Relaxed structures: R-3 La4Ti3O12(10-14) on I41/a BaMoO4(001)

1 cell of La4Ti3O12(10-14) on 2 of BaMoO4(001), with [1-210] along [100]; the film is strained by +3.5% and +0.7% in the plane and −1.3% along its normal. The learned potential PET-MAD placed the film on the substrate, for up to three pairs of terminations. DFT then relaxed up to 6 Å on each side of the interface, with the rest of the substrate held and the rest of the film rigid, and the same atoms of each slab alone.

The interface (12 Ba, 20 La, 12 Mo, 108 O and 15 Ti atoms), relaxed in r2SCAN+rVV10:
167
Lattice="5.5882 0 0 0 11.1764 0 0 0 51.84" pbc="T T F"
O 4.354 2.029 6.642
O 1.219 3.564 6.641
O 4.354 7.617 6.642
O 1.219 9.152 6.641
Ba 2.793 -0.001 7.578
Mo 5.584 2.792 7.633
Ba 2.793 5.587 7.578
Mo 5.584 8.38 7.633
O 0.779 1.482 8.571
O 4.805 4.098 8.58
O 0.779 7.07 8.571
O 4.805 9.687 8.58
O 3.495 1.492 9.743
O 2.093 4.094 9.743
O 3.495 7.08 9.743
O 2.093 9.682 9.743
Ba 5.588 0.001 10.723
Mo 2.795 2.794 10.725
Ba 5.588 5.589 10.723
Mo 2.795 8.382 10.725
O 1.496 2.102 11.716
O 4.093 3.486 11.716
O 1.496 7.69 11.716
O 4.093 9.074 11.716
O 4.093 0.692 12.887
O 1.496 4.896 12.887
O 4.093 6.28 12.887
O 1.496 10.484 12.887
Mo 2.794 0 13.88
Ba 0 2.794 13.88
Mo 2.794 5.588 13.88
Ba 0 8.382 13.88
O 2.102 1.299 14.872
O 3.486 4.29 14.872
O 2.102 6.887 14.872
O 3.486 9.878 14.872
O 4.896 1.299 16.044
O 0.692 4.29 16.044
O 4.896 6.887 16.044
O 0.692 9.878 16.044
Mo 0 0 17.036
Ba 2.794 2.794 17.036
Mo 0 5.588 17.036
Ba 2.794 8.382 17.036
O 1.299 0.692 18.029
O 4.29 4.896 18.029
O 1.299 6.28 18.029
O 4.29 10.484 18.029
O 4.29 2.102 19.2
O 1.299 3.486 19.2
O 4.29 7.69 19.2
O 1.299 9.074 19.2
Ba 2.796 0.02 20.146
Mo 5.57 2.833 20.193
Ba 2.776 5.615 20.235
Mo 0.003 8.368 20.186
O 0.729 1.556 21.184
O 4.845 4.104 21.174
O 4.864 9.661 21.155
O 0.66 7.133 21.262
O 3.5 1.551 22.251
O 1.944 4.163 22.312
O 2.252 9.729 22.43
O 3.429 6.972 22.561
Mo 2.741 2.858 23.182
Ba 0.076 11.114 23.169
Mo 2.909 8.417 23.433
Ba 5.545 5.878 24.024
O 1.528 2.118 24.243
O 4.019 3.575 24.189
O 4.305 8.969 24.36
O 1.682 7.949 24.622
O 5.234 0.027 25.596
La 5.256 2.373 26.018
O 0.384 4.798 26.382
Ti 4.957 9.661 26.577
O 3.26 5.639 26.737
O 5.175 7.68 26.673
La 2.128 7.782 27.275
O 3.591 2.153 27.513
O 3.46 9.81 27.512
Ti 4.859 5.831 27.582
O 0.587 9.852 27.899
O 0.727 1.97 28.019
La 2.058 4.123 28.3
O 4.791 4.247 28.695
O 1.02 6.36 28.73
Ti 4.692 2.173 29.058
O 3.804 6.654 29.166
La 1.995 0.19 29.261
O 4.41 0.429 29.644
O 2.235 8.671 29.644
La 4.775 8.986 29.838
O 3.021 2.659 30.02
Ti 2.012 7.031 30.388
O 0.279 2.591 30.583
O 1.79 4.903 30.898
La 4.791 5.141 30.976
O 0.395 7.33 31.279
O 0.774 10.372 31.255
Ti 1.976 3.057 31.561
O 3.214 6.979 31.84
O 3.584 9.931 31.822
La 4.764 1.074 32.124
O 2.299 1.186 32.129
O 3.554 3.572 32.627
Ti 1.976 10.31 32.717
O 0.747 3.237 33.085
La 4.77 8.365 33.328
O 5.154 5.645 33.411
O 1.594 8.697 33.54
La 1.979 5.97 33.614
O 0.404 11.098 33.866
Ti 4.774 4.029 34.227
O 3.192 10.771 34.324
O 4.449 1.977 34.835
La 1.984 2.096 34.817
O 3.163 4.407 35.127
O 3.536 7.361 35.11
Ti 4.771 0.106 35.38
O 0.79 6.981 35.641
O 0.42 4.028 35.66
La 1.97 9.3 35.944
O 5.093 9.411 35.948
O 0.76 0.621 36.447
Ti 4.77 7.359 36.536
O 3.541 0.286 36.904
La 1.976 5.414 37.147
O 2.36 2.694 37.231
La 4.773 3.02 37.433
O 4.388 5.746 37.359
O 3.198 8.147 37.685
Ti 1.98 1.078 38.046
O 0.398 7.82 38.143
La 4.778 10.322 38.636
O 1.655 10.203 38.654
O 0.369 1.456 38.947
O 0.742 4.41 38.929
Ti 1.976 8.331 39.2
O 3.214 1.077 39.479
O 3.584 4.03 39.461
La 4.747 6.18 39.804
O 2.166 6.488 39.868
O 3.712 8.78 40.198
Ti 1.933 4.359 40.383
O 1.015 8.794 40.797
La 4.769 2.41 40.893
O 1.775 2.709 41.085
O 5.129 10.923 41.092
La 1.95 0.032 41.447
O 0.227 4.677 41.572
Ti 4.855 9.179 41.698
O 2.996 5.045 42.048
O 4.904 7.123 42.004
La 1.885 7.25 42.483
O 3.344 1.463 42.754
O 3.278 9.441 42.817
O 0.504 1.559 43.154
Ti 4.65 5.642 43.263
La 1.79 3.593 43.429
O 0.316 9.236 43.358
O 0.727 5.738 43.979
Ti 4.549 1.672 44.065
O 4.337 3.583 44.125
O 3.62 6.772 44.251
La 4.305 9.258 44.792
O 4.307 0.291 45.229

The strained slab of R-3 La4Ti3O12(10-14) alone (20 La, 60 O and 15 Ti atoms), relaxed in r2SCAN+rVV10:
95
Lattice="5.5882 0 0 0 11.1764 0 0 0 33.6" pbc="T T F"
O 5.249 11.065 6.924
La 5.281 2.13 7.382
O 0.352 4.591 7.932
O 5.298 7.805 8.009
Ti 5.041 9.691 8.104
O 3.257 5.664 8.203
O 3.653 2.159 8.819
La 2.181 7.784 8.762
Ti 4.92 5.734 8.925
O 3.502 9.775 9.027
O 0.714 1.94 9.376
O 0.641 9.926 9.426
La 2.09 4.122 9.704
O 0.973 6.337 10.138
O 4.677 4.251 10.168
Ti 4.712 2.189 10.459
O 3.764 6.703 10.604
La 2.017 0.183 10.781
O 4.437 0.453 11.065
O 2.191 8.666 11.106
La 4.793 8.958 11.276
O 2.98 2.59 11.399
Ti 2.037 7.012 11.811
O 0.282 2.591 11.976
O 1.826 4.883 12.309
La 4.803 5.165 12.384
O 0.408 7.304 12.723
O 0.774 10.37 12.7
Ti 1.991 3.051 12.981
O 3.599 9.926 13.242
O 3.229 6.973 13.261
La 4.779 1.069 13.545
O 2.314 1.18 13.549
O 3.569 3.567 14.047
Ti 1.991 10.305 14.137
O 0.762 3.232 14.505
La 4.785 8.359 14.748
O 5.169 5.64 14.832
La 1.994 5.965 15.034
O 1.609 8.691 14.96
O 0.419 11.093 15.286
Ti 4.789 4.024 15.647
O 3.207 10.766 15.744
La 1.999 2.091 16.237
O 4.464 1.972 16.255
O 3.178 4.402 16.548
O 3.551 7.356 16.53
Ti 4.785 0.101 16.801
O 0.435 4.022 17.08
O 0.805 6.975 17.061
La 1.985 9.294 17.364
O 5.108 9.406 17.368
O 0.774 0.616 17.867
Ti 4.785 7.354 17.957
O 3.556 0.281 18.325
La 1.991 5.409 18.567
O 2.375 2.689 18.651
O 4.403 5.741 18.779
La 4.788 3.014 18.853
O 3.213 8.142 19.105
Ti 1.995 1.073 19.466
O 0.412 7.815 19.564
O 1.669 10.197 20.075
La 4.793 10.317 20.056
O 0.757 4.405 20.349
O 0.384 1.451 20.367
Ti 1.991 8.326 20.62
O 3.229 1.072 20.899
O 3.599 4.024 20.881
La 4.762 6.175 21.224
O 2.181 6.483 21.288
O 3.727 8.774 21.618
Ti 1.947 4.354 21.803
O 1.029 8.788 22.217
La 4.784 2.405 22.314
O 1.79 2.704 22.506
O 5.144 10.917 22.513
La 1.965 0.026 22.867
O 0.242 4.671 22.992
Ti 4.87 9.173 23.119
O 4.919 7.118 23.424
O 3.011 5.04 23.469
La 1.9 7.244 23.903
O 3.359 1.457 24.175
O 3.293 9.435 24.238
O 0.519 1.554 24.574
Ti 4.665 5.637 24.683
La 1.805 3.588 24.849
O 0.331 9.23 24.779
O 0.741 5.733 25.399
Ti 4.564 1.667 25.485
O 4.352 3.578 25.545
O 3.635 6.767 25.671
La 4.32 9.252 26.212
O 4.322 0.285 26.649

The interface (12 Ba, 20 La, 12 Mo, 108 O and 15 Ti atoms), relaxed in r2SCAN+rVV10:
167
Lattice="5.5882 0 0 0 11.1764 0 0 0 51.84" pbc="T T F"
O 4.354 2.029 6.81
O 1.219 3.564 6.809
O 4.354 7.617 6.81
O 1.219 9.152 6.809
Ba 2.793 -0.001 7.745
Ba 2.793 5.587 7.745
Mo 5.584 2.792 7.8
Mo 5.584 8.38 7.8
O 0.779 1.482 8.739
O 4.805 4.098 8.748
O 0.779 7.07 8.739
O 4.805 9.687 8.748
O 3.495 1.492 9.91
O 2.093 4.094 9.91
O 3.495 7.08 9.91
O 2.093 9.682 9.91
Ba 5.588 0.001 10.89
Mo 2.795 2.794 10.893
Ba 5.588 5.589 10.89
Mo 2.795 8.382 10.893
O 1.496 2.102 11.883
O 4.093 3.486 11.883
O 1.496 7.69 11.883
O 4.093 9.074 11.883
O 4.093 0.692 13.055
O 1.496 4.896 13.055
O 4.093 6.28 13.055
O 1.496 10.484 13.055
Mo 2.794 0 14.047
Ba 0 2.794 14.047
Mo 2.794 5.588 14.047
Ba 0 8.382 14.047
O 2.102 1.299 15.04
O 3.486 4.29 15.04
O 2.102 6.887 15.04
O 3.486 9.878 15.04
O 4.896 1.299 16.211
O 0.692 4.29 16.211
O 4.896 6.887 16.211
O 0.692 9.878 16.211
Mo 0 0 17.203
Ba 2.794 2.794 17.203
Mo 0 5.588 17.203
Ba 2.794 8.382 17.203
O 1.299 0.692 18.196
O 4.29 4.896 18.196
O 1.299 6.28 18.196
O 4.29 10.484 18.196
O 4.29 2.102 19.367
O 1.299 3.486 19.367
O 4.29 7.69 19.367
O 1.299 9.074 19.367
Ba 2.825 5.607 20.342
Mo 0.013 2.763 20.359
Mo 5.586 8.391 20.351
Ba 2.786 11.108 20.41
O 4.85 4.044 21.335
O 0.683 7.038 21.265
O 0.706 1.465 21.353
O 4.908 9.653 21.382
O 2.012 3.965 22.338
O 3.596 1.407 22.489
O 1.964 9.541 22.649
O 3.362 7.133 22.762
Mo 2.823 2.749 23.348
Ba 0.118 5.628 23.311
Mo 2.641 8.372 23.821
Ba 0.034 11.129 23.76
O 4.103 3.574 24.301
O 1.683 2.029 24.442
O 1.013 7.918 24.602
O 3.684 9.592 24.672
O 1.41 5.288 25.55
O 3.297 7.202 25.465
La 3.924 4.958 26.258
Ti 1.438 6.853 26.395
O 5.422 11.163 26.63
La 4.187 8.739 27.036
O 5.396 6.626 27.306
O 1.273 8.872 27.257
O 5.436 3.464 27.49
Ti 1.156 10.696 27.798
O 2.828 3.709 27.905
O 2.59 6.538 27.878
La 4.04 1.468 28.253
O 1.565 1.37 28.428
O 3.075 10.391 28.497
Ti 1.165 3.361 28.692
O 0.098 10.454 29.24
O 4.378 8.111 29.479
O 0.801 5.023 29.629
La 4.004 5.199 29.563
La 1.217 7.597 29.613
O 5.243 2.622 29.994
Ti 4 9.701 30.301
O 2.499 3.073 30.445
O 3.682 0.607 30.912
La 1.225 0.543 30.956
O 2.378 9.335 31.09
O 2.765 6.363 31.209
Ti 3.989 2.463 31.478
O 0.008 6.765 31.738
O 5.226 9.718 31.757
O 4.311 4.334 32.045
La 1.188 4.446 32.041
O 5.566 1.948 32.544
Ti 3.988 6.386 32.634
O 2.759 2.283 33.002
La 1.194 8.332 33.244
O 1.578 11.051 33.328
O 3.606 8 33.456
La 3.991 10.726 33.53
O 2.416 5.598 33.782
Ti 1.198 1.491 34.143
O 5.204 5.925 34.24
La 3.996 3.424 34.733
O 0.873 3.543 34.752
O 5.175 1.113 35.044
O 5.548 9.335 35.026
Ti 1.194 5.414 35.297
O 2.432 1.492 35.576
O 2.802 9.716 35.558
O 1.517 7.285 35.864
La 3.982 7.397 35.86
O 2.772 4.899 36.363
Ti 1.194 9.337 36.453
O 5.553 5.234 36.821
La 3.988 0.106 37.064
O 4.372 2.825 37.147
La 1.196 2.5 37.349
O 0.812 10.951 37.275
O 5.21 8.549 37.602
Ti 3.992 4.441 37.962
O 2.41 8.876 38.06
La 1.202 6.374 38.553
O 3.667 6.493 38.571
O 2.754 1.11 38.846
O 2.381 4.064 38.863
Ti 3.989 8.365 39.116
O 0.008 1.49 39.377
O 5.226 4.443 39.395
La 1.174 10.305 39.642
O 4.297 10.219 39.669
O 5.461 7.741 40.189
Ti 4.018 1.13 40.272
O 2.741 8.195 40.623
La 1.218 3.203 40.908
O 1.609 5.794 40.978
O 3.631 2.73 41.096
La 4.02 5.674 41.059
O 2.262 0.456 41.292
O 4.984 0.456 41.958
Ti 1.257 7.422 41.972
O 0.882 9.45 42.237
La 4.018 9.325 42.319
O 5.42 4.28 42.642
Ti 1.339 0.125 42.795
O 5.18 7.069 42.775
O 2.583 7.284 43.158
O 1.19 1.921 43.431
O 2.681 4.179 43.412
La 3.88 2.065 43.47
O 2.8 10.868 43.781
Ti 0.875 3.949 44.138
La 4.033 5.681 44.483
O 4.87 3.368 45.035
O 0.796 5.484 45.009

The strained slab of R-3 La4Ti3O12(10-14) alone (20 La, 60 O and 15 Ti atoms), relaxed in r2SCAN+rVV10:
95
Lattice="5.5882 0 0 0 11.1764 0 0 0 33.6" pbc="T T F"
O 0.959 5.851 6.929
O 3.297 7.327 7.243
La 4.526 5.291 7.631
Ti 1.628 7.065 8.103
O 5.225 11.154 8.444
O 1.34 8.962 8.583
La 4.193 8.809 8.82
O 5.457 3.586 9.075
O 5.463 6.758 9.135
Ti 1.12 10.754 9.407
O 2.81 3.77 9.477
O 2.58 6.611 9.622
La 4 1.563 9.895
O 1.509 1.375 9.982
O 3.033 10.395 10.234
Ti 1.201 3.437 10.3
O 0.207 10.286 10.881
La 3.987 5.233 11.103
O 4.308 8.124 11.174
O 0.822 5.03 11.274
La 1.177 7.623 11.332
O 5.231 2.636 11.605
O 2.494 3.033 12.037
Ti 3.962 9.725 11.978
La 1.221 0.538 12.584
O 3.703 0.61 12.551
O 2.763 6.368 12.847
O 2.375 9.361 12.814
Ti 3.992 2.477 13.111
O 0.011 6.779 13.372
O 5.229 9.732 13.39
O 4.315 4.348 13.678
La 1.192 4.46 13.674
O 5.569 1.962 14.177
Ti 3.992 6.4 14.267
O 2.762 2.297 14.635
La 1.197 8.346 14.878
O 1.581 11.065 14.961
O 3.609 8.014 15.089
La 3.994 10.74 15.163
O 2.42 5.612 15.416
Ti 1.202 1.505 15.777
O 5.207 5.939 15.874
La 3.999 3.438 16.367
O 0.876 3.557 16.385
O 5.178 1.127 16.677
O 5.552 9.349 16.66
Ti 1.198 5.428 16.93
O 2.435 1.506 17.209
O 2.806 9.73 17.191
O 1.521 7.299 17.498
La 3.986 7.411 17.494
O 2.775 4.912 17.997
Ti 1.198 9.351 18.086
O 5.556 5.248 18.454
La 3.991 0.12 18.697
O 4.375 2.839 18.781
O 0.815 10.964 18.909
La 1.2 2.514 18.983
O 5.214 8.563 19.235
Ti 3.996 4.455 19.596
O 2.413 8.89 19.693
La 1.205 6.388 20.186
O 3.67 6.507 20.204
O 2.758 1.124 20.479
O 2.384 4.078 20.497
Ti 3.992 8.379 20.75
O 0.011 1.504 21.011
O 5.229 4.457 21.029
O 4.301 10.233 21.302
La 1.178 10.319 21.275
O 5.465 7.755 21.822
Ti 4.022 1.144 21.905
O 2.745 8.209 22.256
La 1.221 3.217 22.541
O 1.613 5.808 22.612
O 3.635 2.744 22.729
La 4.024 5.688 22.692
O 2.266 0.47 22.925
O 4.987 0.47 23.592
Ti 1.26 7.436 23.606
O 0.886 9.464 23.87
La 4.021 9.339 23.953
O 5.423 4.294 24.276
Ti 1.342 0.139 24.428
O 5.184 7.083 24.408
O 2.587 7.298 24.791
O 2.685 4.194 25.046
O 1.193 1.935 25.064
La 3.883 2.079 25.103
O 2.803 10.882 25.415
Ti 0.878 3.963 25.772
La 4.036 5.695 26.117
O 0.799 5.498 26.642
O 4.874 3.382 26.668
